Relaxed structures: P-4m2 InGaP2(100) [zincblende (110)] on I41/amd CaCrO4(101)

3 cells of InGaP2(100) on 2 of CaCrO4(101), with [011] along [010]; the film is strained by +3.7% and −2.6% in the plane and −0.3% along its normal. The learned potential PET-MAD placed the film on the substrate, for up to three pairs of terminations. DFT then relaxed up to 6 Å on each side of the interface, with the rest of the substrate held and the rest of the film rigid, and the same atoms of each slab alone.

The interface (16 Ca, 16 Cr, 18 Ga, 18 In, 64 O and 36 P atoms), relaxed in r2SCAN+rVV10:
168
Lattice="-4.3511 5.7582 0 -7.6205 -5.7582 0 0 0 57.6" pbc="T T F"
O -7.112 -0.846 7.041
O -1.126 -0.846 7.041
Cr -6.838 -0.643 8.574
Cr -0.852 -0.643 8.574
O -7.182 -5.421 8.768
O -5.548 0.337 8.768
O -6.584 -2.123 9.342
O -8.195 -0.001 9.344
O -2.209 -0.001 9.344
O -4.95 3.635 9.342
Ca -9.92 1.549 9.748
Ca -3.934 1.549 9.748
Ca -8.356 -1.79 10.968
Ca -2.37 -1.79 10.968
O -7.362 -3.927 11.369
O -10.138 -0.254 11.371
O -4.152 -0.254 11.371
O -5.727 1.831 11.369
O -4.326 -3.268 11.637
O -2.691 2.49 11.637
O -6.759 -0.587 12.05
Cr -11.439 0.401 12.114
Cr -5.453 0.401 12.114
O -5.124 5.171 12.05
Cr -4.09 -3.091 13.26
Cr -2.456 2.668 13.26
O -8.774 -2.105 13.378
O -2.788 -2.105 13.378
O -6.806 -5.142 13.704
O -5.171 0.616 13.704
O -5.392 -2.433 14.028
O -8.164 1.236 14.028
O -2.178 1.236 14.028
O -3.757 3.325 14.028
Ca -7.067 -0.817 14.447
Ca -1.082 -0.817 14.447
Ca -5.709 -4.314 15.629
Ca -4.075 1.444 15.629
O -7.385 -2.699 16.048
O -8.964 -0.609 16.048
O -2.978 -0.609 16.048
O -5.75 3.06 16.048
O -7.606 -5.747 16.372
O -5.971 0.011 16.372
O -4.033 -3.048 16.716
O -2.399 2.711 16.716
Cr -8.702 -2.053 16.811
Cr -2.716 -2.053 16.811
Cr -7.344 -5.549 17.993
Cr -5.709 0.209 17.993
O -6.027 -4.554 18.088
O -4.392 1.204 18.088
O -8.44 -1.855 18.431
O -2.455 -1.855 18.431
O -5.447 -1.234 18.756
O -7.026 0.855 18.756
O -1.04 0.855 18.756
O -3.813 4.524 18.756
Ca -4.351 -3.288 19.175
Ca -2.716 2.47 19.175
Ca -7.344 -1.026 20.356
Ca -1.358 -1.026 20.356
O -6.248 -3.08 20.775
O -9.02 0.589 20.775
O -3.034 0.589 20.775
O -4.613 2.679 20.775
O -9.241 -2.459 21.099
O -3.255 -2.459 21.099
O -11.617 0.243 21.408
O -5.652 0.288 21.411
Cr -5.972 -4.513 21.533
Cr -4.33 1.252 21.542
Cr -8.946 -2.289 22.697
Cr -3.04 -2.21 22.691
O -7.636 -1.305 22.754
O -1.748 -1.193 22.779
O -5.758 -4.344 23.167
O -4.094 1.422 23.172
O -4.407 -1.586 23.338
O -8.663 -3.726 23.436
O -10.221 -1.646 23.509
O -7.125 2.124 23.458
Ca -6.087 0.051 23.739
Ca -4.345 5.662 23.756
Ca -4.63 -3.341 25.064
Ca -2.788 2.275 25.174
O -8.043 0.26 25.28
O -6.229 -1.632 25.412
O -4.672 3.728 25.357
O -1.522 0.315 25.547
O -2.996 -1.923 25.664
Cr -5.941 4.497 26.082
O -8.724 -2.235 26.18
Cr -7.597 -1.071 26.158
O -7.163 -0.586 27.667
O -5.821 4.37 27.708
P -3.963 1.311 28.211
P -4.852 -2.69 28.327
P -10.399 -0.649 28.39
Ga -5.552 -0.411 28.79
Ga -4.5 3.563 28.915
Ga -6.464 -4.212 29.042
In -2.533 0.696 30.293
In -8.961 -1.197 30.413
In -7.851 2.555 30.444
P -8.097 -3.608 30.585
P -6.885 0.192 30.651
P -5.898 4.098 30.711
P -4.96 -2.596 32.49
P -10.391 -0.651 32.497
P -3.843 1.271 32.469
Ga -6.791 -4.101 32.551
Ga -5.645 -0.262 32.586
Ga -4.579 3.584 32.588
P -8.019 -3.622 34.52
In -8.966 -1.242 34.52
P -6.929 0.217 34.52
In -2.436 0.678 34.52
In -7.876 2.597 34.52
P -5.839 4.056 34.52
Ga -6.778 -4.079 36.507
P -4.973 -2.562 36.507
P -10.414 -0.642 36.507
Ga -5.688 -0.24 36.507
P -3.883 1.277 36.507
Ga -4.598 3.599 36.507
P -8.019 -3.622 38.494
In -8.966 -1.242 38.493
P -6.929 0.217 38.494
In -2.436 0.678 38.493
In -7.876 2.597 38.493
P -5.839 4.056 38.494
Ga -6.778 -4.079 40.481
P -4.973 -2.562 40.48
P -10.414 -0.642 40.48
Ga -5.688 -0.24 40.481
P -3.883 1.277 40.48
Ga -4.598 3.599 40.481
P -8.019 -3.622 42.468
In -8.966 -1.242 42.467
P -6.929 0.217 42.468
In -2.436 0.678 42.467
In -7.876 2.597 42.467
P -5.839 4.056 42.468
Ga -6.778 -4.079 44.455
P -4.973 -2.562 44.454
P -10.414 -0.642 44.454
Ga -5.688 -0.24 44.455
P -3.883 1.277 44.454
Ga -4.598 3.599 44.455
P -7.993 -3.64 46.448
In -8.957 -1.257 46.416
P -6.903 0.199 46.448
In -2.426 0.662 46.416
In -7.867 2.581 46.416
P -5.813 4.038 46.448
P -4.956 -2.561 48.446
P -10.397 -0.642 48.446
P -3.866 1.277 48.446
Ga -6.764 -4.073 48.473
Ga -5.675 -0.235 48.473
Ga -4.585 3.604 48.473
In -8.585 -1.384 49.999
In -2.055 0.536 49.999
In -7.496 2.455 49.999
P -7.828 -3.681 50.569
P -6.738 0.158 50.569
P -5.649 3.997 50.569

The strained slab of P-4m2 InGaP2(100) [zincblende (110)] alone (18 Ga, 18 In and 36 P atoms), relaxed in r2SCAN+rVV10:
72
Lattice="-4.3511 5.7582 0 -7.6205 -5.7582 0 0 0 35.84" pbc="T T F"
P -4.884 -2.579 6.782
P -10.325 -0.66 6.782
P -3.794 1.259 6.782
Ga -6.424 -4.197 7.491
Ga -5.334 -0.359 7.491
Ga -4.245 3.48 7.491
In -8.985 -1.223 8.901
In -2.454 0.696 8.901
In -7.895 2.616 8.901
P -8.039 -3.603 9.079
P -6.949 0.235 9.079
P -5.859 4.074 9.078
Ga -6.768 -4.084 11.046
P -4.952 -2.566 10.977
P -10.392 -0.646 10.977
Ga -5.678 -0.245 11.046
P -3.862 1.273 10.977
Ga -4.588 3.594 11.046
P -8.021 -3.62 12.998
In -8.968 -1.24 12.998
P -6.931 0.218 12.998
In -2.438 0.679 12.998
In -7.879 2.599 12.998
P -5.841 4.057 12.998
Ga -6.78 -4.077 14.986
P -4.975 -2.56 14.985
P -10.416 -0.641 14.985
Ga -5.69 -0.238 14.986
P -3.885 1.279 14.985
Ga -4.6 3.601 14.986
P -8.021 -3.62 16.972
In -8.968 -1.24 16.972
P -6.931 0.218 16.972
In -2.438 0.679 16.972
In -7.879 2.599 16.972
P -5.841 4.057 16.972
Ga -6.78 -4.077 18.96
P -4.975 -2.56 18.959
P -10.416 -0.641 18.959
Ga -5.69 -0.238 18.96
P -3.885 1.279 18.959
Ga -4.6 3.601 18.96
P -8.021 -3.62 20.946
In -8.968 -1.24 20.946
P -6.931 0.218 20.946
In -2.438 0.679 20.946
In -7.879 2.599 20.946
P -5.841 4.057 20.946
Ga -6.78 -4.077 22.933
P -4.975 -2.56 22.933
P -10.416 -0.641 22.933
Ga -5.69 -0.238 22.933
P -3.885 1.279 22.933
Ga -4.6 3.601 22.933
P -7.995 -3.638 24.927
In -8.959 -1.256 24.895
P -6.905 0.201 24.927
In -2.428 0.664 24.895
In -7.869 2.583 24.895
P -5.815 4.04 24.927
P -4.958 -2.56 26.925
P -10.399 -0.64 26.925
P -3.868 1.279 26.925
Ga -6.767 -4.072 26.951
Ga -5.677 -0.233 26.951
Ga -4.587 3.606 26.951
In -8.588 -1.382 28.478
In -2.057 0.537 28.478
In -7.498 2.457 28.478
P -7.83 -3.679 29.048
P -6.741 0.159 29.048
P -5.651 3.998 29.048

The interface (16 Ca, 16 Cr, 18 Ga, 18 In, 64 O and 36 P atoms), relaxed in r2SCAN+rVV10:
168
Lattice="-4.3511 5.7582 0 -7.6205 -5.7582 0 0 0 56" pbc="T T F"
Ca -6.788 -5.125 7.232
O -8.465 -3.543 7.207
O -10.089 -1.422 7.202
O -4.103 -1.422 7.202
Ca -5.153 0.633 7.232
O -6.831 2.215 7.207
O -7.006 -0.758 7.724
O -1.021 -0.758 7.724
Cr -9.739 -2.834 7.939
Cr -3.754 -2.834 7.939
O -9.422 1.915 7.871
O -3.437 1.915 7.871
Cr -6.796 -0.61 9.318
Cr -0.81 -0.61 9.318
O -7.109 -5.372 9.453
O -5.474 0.386 9.453
O -9.481 -2.631 9.551
O -3.495 -2.631 9.551
O -6.542 -2.061 10.036
O -8.116 0.032 10.045
O -2.13 0.032 10.045
O -4.907 3.697 10.036
Ca -5.394 -4.075 10.426
Ca -3.759 1.683 10.426
Ca -8.446 -1.857 11.602
Ca -2.46 -1.857 11.602
O -7.329 -3.897 12.033
O -10.102 -0.228 12.033
O -4.116 -0.228 12.033
O -5.695 1.861 12.033
O -4.336 -3.277 12.357
O -2.702 2.482 12.357
O -6.75 -0.577 12.701
O -0.764 -0.577 12.701
Cr -7.067 -5.34 12.796
Cr -5.433 0.418 12.796
Cr -4.075 -3.079 13.977
Cr -2.44 2.679 13.977
O -8.743 -2.084 14.072
O -2.758 -2.084 14.072
O -6.806 -5.142 14.416
O -5.171 0.616 14.416
O -5.392 -2.433 14.74
O -8.164 1.236 14.74
O -2.178 1.236 14.74
O -3.757 3.325 14.74
Ca -7.067 -0.817 15.159
Ca -1.082 -0.817 15.159
Ca -5.709 -4.314 16.341
Ca -4.075 1.444 16.341
O -7.385 -2.699 16.76
O -8.964 -0.609 16.76
O -2.978 -0.609 16.76
O -5.75 3.06 16.76
O -7.606 -5.747 17.084
O -5.971 0.011 17.084
O -4.033 -3.048 17.428
O -2.399 2.711 17.428
Cr -8.702 -2.053 17.523
Cr -2.716 -2.053 17.523
Cr -7.344 -5.549 18.705
Cr -5.709 0.209 18.705
O -6.027 -4.554 18.8
O -4.392 1.204 18.8
O -8.44 -1.855 19.143
O -2.455 -1.855 19.143
O -5.447 -1.234 19.467
O -7.026 0.855 19.467
O -1.04 0.855 19.467
O -3.813 4.524 19.467
Ca -4.346 -3.265 19.899
Ca -2.727 2.485 19.891
Ca -7.329 -1.059 21.063
Ca -1.385 -1.008 21.052
O -4.73 2.623 21.386
O -6.284 -3.169 21.489
O -8.884 0.652 21.452
O -2.974 0.681 21.509
O -9.445 -2.345 21.94
O -3.548 -2.137 21.963
O -11.462 0.036 22.028
O -5.586 0.13 22.114
Cr -10.258 1.156 22.196
Cr -4.363 1.241 22.195
Cr -8.888 -2.432 23.474
Cr -3.016 -2.232 23.502
O -7.592 -1.415 23.496
O -5.895 4.268 23.492
O -8.445 -3.933 23.822
O -10.022 1.245 23.8
O -4.176 1.495 23.781
O -7.201 1.975 23.886
Ca -11.713 -0.334 24.302
Ca -5.941 -0.012 24.426
O -10.031 -1.965 24.657
O -3.983 -1.428 24.664
P -6.278 2.271 26.638
In -9.471 -2.863 26.695
P -7.415 -1.439 26.672
In -2.969 -1.191 26.716
P -1.1 0.483 26.664
In -8.252 0.865 27.124
P -4.505 -0.409 28.609
P -3.462 3.505 28.577
P -5.719 -4.191 28.662
Ga -6.364 -1.844 28.711
Ga -11.896 0.036 28.655
Ga -5.231 1.925 28.684
In -9.652 -2.876 30.607
In -3.089 -0.993 30.637
P -7.596 -1.433 30.688
P -1.07 0.495 30.68
In -8.552 0.947 30.651
P -6.478 2.381 30.663
P -5.63 -4.215 32.64
Ga -6.346 -1.893 32.64
P -4.54 -0.376 32.64
Ga -11.786 0.026 32.64
Ga -5.256 1.946 32.64
P -3.451 3.463 32.64
In -9.624 -2.895 34.627
P -7.587 -1.436 34.627
In -3.093 -0.975 34.627
P -1.056 0.483 34.627
In -8.534 0.944 34.627
P -6.497 2.402 34.627
P -5.63 -4.215 36.614
Ga -6.346 -1.893 36.614
P -4.54 -0.376 36.614
Ga -11.786 0.026 36.614
Ga -5.256 1.946 36.614
P -3.451 3.463 36.614
In -9.624 -2.895 38.601
P -7.587 -1.436 38.601
In -3.093 -0.975 38.601
P -1.056 0.483 38.601
In -8.534 0.944 38.601
P -6.497 2.402 38.601
P -5.63 -4.215 40.587
Ga -6.346 -1.893 40.588
P -4.54 -0.376 40.587
Ga -11.786 0.026 40.588
Ga -5.256 1.946 40.588
P -3.451 3.463 40.587
In -9.624 -2.895 42.575
P -7.587 -1.436 42.575
In -3.093 -0.975 42.575
P -1.056 0.483 42.575
In -8.534 0.944 42.575
P -6.497 2.402 42.575
Ga -6.332 -1.902 44.528
Ga -11.773 0.018 44.528
Ga -5.242 1.937 44.528
P -5.608 -4.223 44.59
P -4.518 -0.384 44.59
P -3.428 3.455 44.59
P -7.604 -1.424 46.495
P -1.073 0.495 46.495
P -6.514 2.415 46.495
In -9.636 -2.882 46.666
In -3.105 -0.963 46.666
In -8.546 0.957 46.666
Ga -6.007 -2.013 48.098
Ga -11.448 -0.094 48.098
Ga -4.917 1.826 48.098
P -4.454 -0.395 48.789
P -9.895 1.525 48.789
P -3.364 3.444 48.789

The strained slab of P-4m2 InGaP2(100) [zincblende (110)] alone (18 Ga, 18 In and 36 P atoms), relaxed in r2SCAN+rVV10:
72
Lattice="-4.3511 5.7582 0 -7.6205 -5.7582 0 0 0 35.84" pbc="T T F"
P -7.386 -1.488 6.794
P -0.855 0.431 6.794
P -6.296 2.35 6.794
In -9.242 -3.026 7.349
In -2.711 -1.106 7.349
In -8.152 0.813 7.349
P -5.613 -4.204 8.908
Ga -6.339 -1.881 8.88
P -4.523 -0.365 8.908
Ga -11.78 0.039 8.88
Ga -5.249 1.958 8.88
P -3.433 3.474 8.908
In -9.606 -2.901 10.928
P -7.552 -1.446 10.911
In -3.076 -0.982 10.928
P -1.022 0.473 10.911
In -8.516 0.938 10.928
P -6.462 2.393 10.911
P -5.618 -4.212 12.903
Ga -6.333 -1.89 12.903
P -4.528 -0.373 12.903
Ga -11.774 0.029 12.903
Ga -5.244 1.949 12.903
P -3.438 3.466 12.903
In -9.612 -2.892 14.89
P -7.574 -1.433 14.89
In -3.081 -0.972 14.89
P -1.044 0.486 14.89
In -8.522 0.947 14.89
P -6.485 2.405 14.89
P -5.618 -4.212 16.877
Ga -6.333 -1.89 16.877
P -4.528 -0.373 16.877
Ga -11.774 0.029 16.877
Ga -5.244 1.949 16.877
P -3.438 3.466 16.877
In -9.612 -2.892 18.864
P -7.574 -1.433 18.864
In -3.081 -0.972 18.864
P -1.044 0.486 18.864
In -8.522 0.947 18.864
P -6.485 2.405 18.864
P -5.618 -4.212 20.851
Ga -6.333 -1.89 20.851
P -4.528 -0.373 20.851
Ga -11.774 0.029 20.851
Ga -5.244 1.949 20.851
P -3.438 3.466 20.851
In -9.612 -2.892 22.838
P -7.574 -1.433 22.838
In -3.081 -0.972 22.838
P -1.044 0.486 22.838
In -8.522 0.947 22.838
P -6.485 2.405 22.838
Ga -6.32 -1.899 24.791
Ga -11.761 0.021 24.791
Ga -5.23 1.94 24.791
P -5.595 -4.22 24.853
P -4.506 -0.381 24.853
P -3.416 3.458 24.853
P -7.592 -1.421 26.758
P -1.061 0.498 26.758
P -6.502 2.418 26.758
In -9.624 -2.879 26.929
In -3.093 -0.96 26.929
In -8.534 0.96 26.929
Ga -5.995 -2.01 28.361
Ga -11.436 -0.091 28.361
Ga -4.905 1.829 28.361
P -4.442 -0.392 29.052
P -9.883 1.527 29.052
P -3.352 3.447 29.052

The interface (16 Ca, 16 Cr, 18 Ga, 18 In, 64 O and 36 P atoms), relaxed in r2SCAN+rVV10:
168
Lattice="-4.3511 5.7582 0 -7.6205 -5.7582 0 0 0 57.6" pbc="T T F"
O -7.112 -0.846 6.914
O -1.126 -0.846 6.914
Cr -6.838 -0.643 8.447
Cr -0.852 -0.643 8.447
O -7.182 -5.421 8.64
O -5.548 0.337 8.64
O -6.584 -2.123 9.215
O -8.195 -0.001 9.216
O -2.209 -0.001 9.216
O -4.95 3.635 9.215
Ca -9.92 1.549 9.621
Ca -3.934 1.549 9.621
Ca -8.356 -1.79 10.841
Ca -2.37 -1.79 10.841
O -7.362 -3.927 11.242
O -10.138 -0.254 11.244
O -4.152 -0.254 11.244
O -5.727 1.831 11.242
O -4.326 -3.268 11.51
O -2.691 2.49 11.51
O -6.759 -0.587 11.923
O -5.124 5.171 11.923
Cr -11.439 0.401 11.987
Cr -5.453 0.401 11.987
Cr -4.09 -3.091 13.133
Cr -2.456 2.668 13.133
O -8.774 -2.105 13.25
O -2.788 -2.105 13.25
O -6.806 -5.142 13.577
O -5.171 0.616 13.577
O -5.392 -2.433 13.901
O -8.164 1.236 13.901
O -2.178 1.236 13.901
O -3.757 3.325 13.901
Ca -7.067 -0.817 14.32
Ca -1.082 -0.817 14.32
Ca -5.709 -4.314 15.502
Ca -4.075 1.444 15.502
O -7.385 -2.699 15.921
O -8.964 -0.609 15.921
O -2.978 -0.609 15.921
O -5.75 3.06 15.921
O -7.606 -5.747 16.245
O -5.971 0.011 16.245
O -4.033 -3.048 16.589
O -2.399 2.711 16.589
Cr -8.702 -2.053 16.684
Cr -2.716 -2.053 16.684
Cr -7.344 -5.549 17.866
Cr -5.709 0.209 17.866
O -6.027 -4.554 17.96
O -4.392 1.204 17.96
O -8.44 -1.855 18.304
O -2.455 -1.855 18.304
O -5.447 -1.234 18.628
O -7.026 0.855 18.628
O -1.04 0.855 18.628
O -3.813 4.524 18.628
Ca -4.351 -3.288 19.047
Ca -2.716 2.47 19.047
Ca -7.344 -1.026 20.229
Ca -1.358 -1.026 20.229
O -6.248 -3.08 20.648
O -9.02 0.589 20.648
O -3.034 0.589 20.648
O -4.613 2.679 20.648
O -9.241 -2.459 20.972
O -3.255 -2.459 20.972
O -7.283 -5.492 21.285
O -5.629 0.257 21.302
Cr -10.321 1.245 21.406
Cr -4.328 1.251 21.419
Cr -8.968 -2.215 22.563
O -1.699 -1.26 22.638
O -7.668 -1.216 22.604
Cr -7.338 3.483 22.567
O -10.085 1.4 23.039
O -4.084 1.423 23.05
O -4.309 -1.661 23.317
O -7.048 2.041 23.309
O -8.671 -3.614 23.365
O -10.253 -1.556 23.351
Ca -6.006 -0.078 23.64
Ca -0.065 0.003 23.617
Ca -8.821 2.214 24.928
Ca -2.865 2.427 24.986
O -6.405 -2.139 25.169
O -1.84 0.344 25.233
O -4.674 3.925 25.194
O -7.708 0.154 25.329
O -2.972 -2.071 25.791
Cr -1.645 -1.147 25.936
Cr -7.488 -1.306 26.1
O -8.948 -2.099 26.35
O -6.791 -1.06 27.533
O -1.31 -0.969 27.509
P -7.368 -4.189 28.444
P -3.836 1.671 28.358
P -7.877 1.831 28.421
In -9.38 -2.706 28.676
In -5.561 -2.531 28.932
In -5.805 3.133 28.939
P -9.633 -0.859 30.433
Ga -7.76 0.589 30.447
Ga -7.314 -5.273 30.51
Ga -3.68 0.55 30.464
P -1.676 -0.798 30.647
P -5.693 -0.695 30.597
P -7.416 -3.938 32.52
In -9.44 -2.343 32.502
In -5.476 -2.334 32.543
P -7.823 1.828 32.521
P -3.786 1.838 32.517
In -5.836 3.366 32.588
Ga -7.342 -5.223 34.52
P -9.655 -0.787 34.519
P -5.664 -0.787 34.519
P -1.674 -0.787 34.519
Ga -7.703 0.536 34.52
Ga -3.712 0.535 34.52
P -7.442 -3.904 36.507
In -9.474 -2.343 36.506
In -5.483 -2.343 36.506
P -7.803 1.854 36.507
P -3.813 1.854 36.507
In -5.844 3.415 36.506
Ga -7.342 -5.223 38.494
P -9.655 -0.787 38.493
P -5.664 -0.787 38.493
P -1.674 -0.787 38.493
Ga -7.703 0.536 38.494
Ga -3.712 0.535 38.494
P -7.442 -3.904 40.48
In -9.474 -2.343 40.48
In -5.483 -2.343 40.48
P -7.803 1.854 40.48
P -3.813 1.854 40.48
In -5.844 3.415 40.48
Ga -7.342 -5.223 42.468
P -9.655 -0.787 42.467
P -5.664 -0.787 42.467
P -1.674 -0.787 42.467
Ga -7.703 0.536 42.468
Ga -3.712 0.535 42.468
P -7.442 -3.904 44.454
In -9.474 -2.343 44.454
In -5.483 -2.343 44.454
P -7.803 1.854 44.454
P -3.813 1.854 44.454
In -5.844 3.415 44.454
Ga -7.337 -5.238 46.408
Ga -7.698 0.52 46.408
Ga -3.707 0.52 46.408
P -9.653 -0.811 46.47
P -5.663 -0.811 46.47
P -1.672 -0.811 46.47
P -7.45 -3.884 48.375
P -7.81 1.874 48.375
P -3.82 1.874 48.375
In -9.482 -2.328 48.546
In -5.492 -2.328 48.546
In -5.852 3.431 48.546
Ga -11.67 0.177 49.978
Ga -7.679 0.177 49.978
Ga -3.689 0.177 49.978
P -9.66 -0.875 50.668
P -5.67 -0.875 50.668
P -1.679 -0.875 50.668
